Relaxed structures: R-3m YOF(0001) on P-3m1 Pd3P2S8(0001)

3 cells of YOF(0001) on 1 of Pd3P2S8(0001), with [1-100] along [11-20]; the film is strained by +4.7% and +4.7% in the plane and −3.9% along its normal. The learned potential PET-MAD placed the film on the substrate, for up to three pairs of terminations. DFT then relaxed up to 6 Å on each side of the interface, with the rest of the substrate held and the rest of the film rigid, and the same atoms of each slab alone.

The interface (18 F, 18 O, 6 P, 9 Pd, 24 S and 18 Y atoms), relaxed in r2SCAN+rVV10:
93
Lattice="6.8632 0 0 -3.4316 5.9437 0 0 0 56" pbc="T T F"
S 3.428 1.979 7.048
P 3.432 1.985 8.945
S 1.843 1.07 10.013
S 5.018 1.069 10.015
S 3.434 3.817 10.013
Pd 3.429 0 11.368
Pd -1.714 2.975 11.371
Pd 1.711 2.977 11.367
S 0.001 2.13 12.72
S -1.588 4.881 12.724
S 1.585 4.881 12.72
P 0 3.963 13.783
S 3.432 1.981 14.307
S 0 3.963 15.689
P 3.432 1.981 16.212
S 1.845 1.066 17.266
S 5.018 1.066 17.266
S 3.432 3.813 17.266
Pd 3.432 0 18.628
Pd -1.716 2.972 18.628
Pd 1.716 2.972 18.628
S 0 2.131 19.99
S -1.586 4.878 19.99
S 1.586 4.878 19.99
P 0 3.963 21.044
S 3.432 1.981 21.567
S 0 3.963 22.949
P 3.432 1.981 23.473
S 1.839 1.067 24.527
S 5.02 1.065 24.528
S 3.427 3.817 24.528
Pd 3.428 0 25.882
Pd -1.717 2.976 25.883
Pd 1.708 2.976 25.888
S -1.595 4.886 27.233
S 1.576 4.879 27.248
S -0.007 2.139 27.251
P -0.019 3.974 28.317
S -0.048 3.992 30.208
F 2.122 0.16 32.286
F 5.541 2.083 32.297
F 2.187 4.107 32.304
Y 4.431 0.145 33.239
Y 1.001 2.105 33.242
Y 4.417 4.099 33.238
O -0.147 4.096 33.722
O 6.718 0.141 33.755
O 3.277 2.114 33.754
O 4.424 0.132 35.421
O 0.992 2.122 35.424
O 4.431 4.098 35.42
Y 6.714 0.137 35.934
Y 3.282 2.118 35.933
Y -0.149 4.098 35.92
F 2.137 0.138 36.898
F 5.567 2.115 36.898
F 2.142 4.1 36.899
F 6.713 0.136 38.283
F 3.282 2.118 38.283
F -0.15 4.099 38.283
Y 2.139 0.138 39.254
Y 5.571 2.119 39.254
Y 2.139 4.1 39.254
O 4.425 0.136 39.753
O 0.993 2.117 39.753
O 4.425 4.098 39.753
O 2.138 0.136 41.471
O 5.57 2.118 41.471
O 2.138 4.099 41.471
Y 4.427 0.137 41.969
Y 0.995 2.118 41.969
Y 4.427 4.099 41.969
F 6.713 0.136 42.941
F 3.282 2.117 42.941
F -0.15 4.098 42.941
F 4.425 0.136 44.316
F 0.994 2.118 44.316
F 4.425 4.099 44.316
Y 6.709 0.138 45.301
Y 3.278 2.119 45.301
Y -0.154 4.1 45.301
O 2.136 0.135 45.81
O 5.568 2.116 45.81
O 2.136 4.097 45.81
O 6.714 0.135 47.486
O 3.283 2.116 47.486
O -0.149 4.097 47.486
Y 2.137 0.132 48.002
Y 5.569 2.114 48.002
Y 2.137 4.095 48.002
F 4.427 0.137 48.962
F 0.996 2.118 48.962
F 4.427 4.099 48.962

The strained slab of R-3m YOF(0001) alone (18 F, 18 O and 18 Y atoms), relaxed in r2SCAN+rVV10:
54
Lattice="6.8632 0 0 -3.4316 5.9437 0 0 0 30.24" pbc="T T F"
F 2.123 0.151 6.782
F 5.554 2.128 6.785
F 2.121 4.112 6.785
Y 4.41 0.147 7.743
Y 0.979 2.128 7.743
Y 4.41 4.11 7.745
O 6.698 0.147 8.252
O 3.266 2.131 8.252
O -0.167 4.11 8.252
O 4.41 0.147 9.928
O 0.978 2.129 9.928
O 4.409 4.11 9.93
Y 6.697 0.148 10.437
Y 3.265 2.129 10.437
Y -0.166 4.11 10.437
F 2.122 0.149 11.41
F 5.553 2.129 11.41
F 2.121 4.11 11.41
F 6.697 0.148 12.797
F 3.265 2.129 12.797
F -0.166 4.111 12.797
Y 2.123 0.149 13.768
Y 5.554 2.13 13.768
Y 2.123 4.112 13.768
O 4.409 0.147 14.267
O 0.977 2.128 14.267
O 4.409 4.11 14.267
O 2.122 0.148 15.985
O 5.553 2.129 15.985
O 2.122 4.11 15.985
Y 4.41 0.149 16.483
Y 0.979 2.13 16.483
Y 4.41 4.111 16.483
F 6.697 0.147 17.455
F 3.265 2.128 17.455
F -0.166 4.11 17.455
F 4.409 0.148 18.83
F 0.977 2.129 18.83
F 4.409 4.111 18.83
Y 6.693 0.149 19.815
Y 3.261 2.131 19.815
Y -0.17 4.112 19.815
O 2.12 0.146 20.324
O 5.551 2.127 20.324
O 2.12 4.109 20.324
O 6.698 0.146 22
O 3.266 2.128 22
O -0.166 4.109 22
Y 2.121 0.144 22.516
Y 5.552 2.125 22.516
Y 2.121 4.106 22.516
F 4.411 0.149 23.476
F 0.979 2.13 23.476
F 4.411 4.111 23.476
